Relaxed surfaces of MoBeB (P63/mmc)

Miller indices refer to the conventional cell with roughly a = 3.2 Å, c = 6.0 Å. A slab's termination, or an adsorbate's site, needn't be the most stable one. Unless it was free, the lattice is the bulk crystal's, which may come from another functional.

A (10-12) slab (12 B, 12 Be and 12 Mo atoms), relaxed in LDA:
36
Lattice="3.1951 0 0 0 8.2222 0 0 0 25.4945" pbc="T T F"
Be 1.598 0.431 7.13
B 0 4.702 7.39
Be 1.598 3.854 7.549
Mo 0 2.117 7.791
Mo 1.598 6.217 7.796
B 0 8.034 7.842
B 1.598 2.754 9.247
Be 0 6.891 9.355
Mo 1.598 0.413 9.659
Mo 0 4.492 9.68
B 1.598 6.223 10.006
Be 0 2.154 10.05
B 0 0.877 11.367
Be 1.598 4.986 11.369
Mo 1.598 2.63 11.756
Mo 0 6.719 11.751
Be 1.598 0.253 12.042
B 0 4.372 12.051
B 1.598 7.258 13.444
Be 0 3.155 13.452
Mo 0 0.778 13.738
Mo 1.598 4.911 13.743
B 1.598 2.531 14.127
Be 0 6.644 14.125
Be 1.598 1.254 15.444
B 0 5.407 15.489
Mo 0 2.995 15.835
Mo 1.598 7.138 15.815
Be 1.598 4.739 16.14
B 0 0.654 16.247
Mo 1.598 1.29 17.703
B 1.598 3.596 17.652
Mo 0 5.413 17.699
Be 0 7.776 17.945
B 1.598 6.928 18.104
Be 0 2.977 18.364

A (11-24) slab (20 B, 20 Be and 20 Mo atoms), relaxed in LDA:
60
Lattice="5.5341 0 0 0 8.8212 0 0 0 24.4917" pbc="T T F"
Be 4.531 2.187 7.174
Be 1.003 6.598 7.174
B 0.848 2.263 7.344
B 4.686 6.673 7.344
Mo 0.085 4.317 7.495
Mo 5.449 8.727 7.495
Be 1.926 0.941 8.011
Be 3.608 5.351 8.011
B 3.733 1.001 8.345
B 1.801 5.411 8.345
Mo 2.679 3.166 8.462
Mo 2.855 7.577 8.462
B 4.574 4.301 9.414
B 0.96 8.712 9.414
Mo 0.015 2.094 9.53
Mo 5.519 6.505 9.53
Be 0.917 4.315 9.573
Be 4.617 8.726 9.573
Mo 2.727 0.937 10.576
B 1.858 3.108 10.579
Be 3.7 3.137 10.574
Mo 2.807 5.348 10.576
Be 1.834 7.547 10.574
B 3.676 7.519 10.579
Be 0.918 2.003 11.725
B 4.615 1.994 11.699
Mo 5.509 4.206 11.711
B 0.919 6.404 11.699
Be 4.616 6.414 11.725
Mo 0.025 8.617 11.711
B 1.848 0.823 12.793
Be 3.685 0.813 12.766
Mo 2.792 3.021 12.781
Be 1.849 5.223 12.766
B 3.686 5.233 12.793
Mo 2.742 7.432 12.781
Mo 5.494 1.879 13.915
B 0.909 4.119 13.913
Be 4.601 4.09 13.918
Mo 0.04 6.29 13.915
Be 0.933 8.501 13.918
B 4.625 8.529 13.913
Be 1.85 2.912 14.918
Be 3.684 7.322 14.918
Mo 2.782 0.722 14.961
Mo 2.752 5.133 14.961
B 3.727 2.925 15.078
B 1.807 7.336 15.078
Mo 0.088 4.06 16.03
Mo 5.446 8.471 16.03
B 0.966 1.816 16.146
B 4.568 6.226 16.146
Be 4.693 1.875 16.481
Be 0.841 6.286 16.481
Mo 2.682 2.91 16.997
Mo 2.852 7.321 16.997
B 3.615 0.553 17.148
B 1.919 4.964 17.148
Be 1.764 0.629 17.317
Be 3.77 5.04 17.317

A (20-23) slab (18 B, 18 Be and 18 Mo atoms), relaxed in LDA with the first 22 atoms held:
54
Lattice="3.1951 0 0 1.5975 14.725 0 0 0 24.4835" pbc="T T F"
Mo 1.598 11.605 10.242
B 3.195 13.381 10.337
Be 1.598 5.758 10.718
Mo 3.195 7.534 10.813
Be 1.598 9.31 10.909
B 3.195 1.687 11.29
Mo 1.598 3.463 11.385
B 3.195 5.238 11.48
Be 3.195 12.341 11.861
Mo 1.598 14.117 11.956
Be 1.598 1.167 12.051
B 1.598 8.27 12.432
Mo 3.195 10.045 12.527
B 1.598 11.821 12.623
Be 3.195 4.198 13.004
Mo 1.598 5.974 13.099
Be 3.195 7.75 13.194
B 1.598 0.127 13.575
Mo 3.195 1.903 13.67
B 1.598 3.679 13.765
Be 1.598 10.781 14.146
Mo 3.195 12.557 14.242
Be 1.597 0.665 7.133
Be 1.597 4.355 7.397
Mo 3.195 2.412 7.579
B 3.195 0.153 7.937
B 1.597 11.492 7.947
Mo 3.195 13.043 8.139
Be 3.195 7.212 8.235
Be 3.195 10.674 8.239
Mo 1.598 8.982 8.688
B 1.597 3.231 8.937
B 1.597 6.698 9.043
Mo 3.195 4.949 9.205
Be 1.598 13.921 9.575
Mo 1.597 0.953 9.653
Be 3.195 2.704 9.797
B 3.195 9.805 10.056
Be 1.597 14.325 14.338
B 3.195 6.75 14.706
Mo 1.598 8.502 14.801
B 3.195 10.286 15.007
Mo 3.195 4.42 15.368
Be 1.598 6.188 15.385
Mo 1.598 0.493 15.776
B 3.195 2.071 15.956
B 1.598 13.397 15.971
Be 1.598 2.927 16.32
Mo 1.598 11.099 16.371
Be 3.195 12.875 16.75
B 1.598 5.115 16.812
Be 3.195 9.337 16.789
Mo 3.195 6.923 16.902
B 1.598 8.485 17.109

A (10-13) slab (28 B, 28 Be and 28 Mo atoms), relaxed in LDA:
84
Lattice="3.1951 0 0 0 20.5803 0 0 0 26.0264" pbc="T T F"
Mo 0 1.65 7.542
Be 1.598 3.337 7.591
B 0 4.167 7.59
B 1.598 14.769 7.635
Be 0 13.707 7.812
Be 0 18.654 8.01
Be 1.598 8.138 8.088
Mo 0 16.059 8.194
Mo 1.598 5.611 8.281
B 0 7.386 8.668
B 1.598 17.872 8.65
B 1.598 1.946 9.016
Mo 0 9.673 9.049
Mo 1.598 20.172 9.038
B 0 12.252 9.107
Be 1.598 11.407 9.248
Be 0 1.23 9.718
Mo 1.598 13.813 9.656
Mo 0 3.583 9.811
Be 1.598 16.333 9.844
Be 0 5.98 9.938
B 0 15.551 10.352
B 1.598 5.207 10.456
Mo 0 17.973 10.512
Mo 1.598 7.628 10.572
B 1.598 9.995 10.613
B 0 20.286 10.705
Be 0 9.262 11.271
Mo 0 11.642 11.336
Be 1.598 19.566 11.263
Be 0 14.027 11.426
Mo 1.598 1.371 11.469
Be 1.598 3.746 11.57
B 1.598 13.269 11.988
B 0 3.006 12.109
Mo 1.598 15.655 12.135
Mo 0 5.366 12.28
B 0 7.768 12.341
B 1.598 18.061 12.287
Be 0 17.312 12.8
Be 1.598 7.036 12.904
Mo 1.598 9.419 13.013
Mo 0 19.71 13.013
Be 1.598 11.803 13.123
Be 0 1.527 13.226
B 1.598 0.778 13.74
B 0 11.071 13.685
Mo 0 13.473 13.746
Mo 1.598 3.184 13.891
B 0 15.833 13.917
B 1.598 5.57 14.038
Be 1.598 15.093 14.457
Be 0 4.812 14.6
Mo 1.598 17.468 14.558
Mo 0 7.197 14.691
Be 0 9.577 14.755
Be 1.598 19.854 14.764
B 0 19.134 15.321
B 1.598 8.844 15.413
Mo 0 0.866 15.515
Mo 1.598 11.211 15.454
B 1.598 13.632 15.571
B 0 3.288 15.675
Be 0 12.859 16.089
Be 1.598 2.506 16.183
Mo 0 15.256 16.215
Be 0 17.609 16.308
Mo 1.598 5.026 16.37
Be 1.598 7.432 16.778
B 0 6.587 16.919
Mo 0 9.166 16.978
B 1.598 16.893 17.01
Mo 1.598 19.247 16.989
B 1.598 0.967 17.376
B 0 11.453 17.358
Mo 1.598 13.228 17.745
Mo 0 2.78 17.833
Be 1.598 10.701 17.939
Be 0 0.185 18.016
Be 0 5.132 18.214
B 1.598 4.07 18.391
B 0 14.672 18.436
Be 1.598 15.502 18.435
Mo 0 17.189 18.484
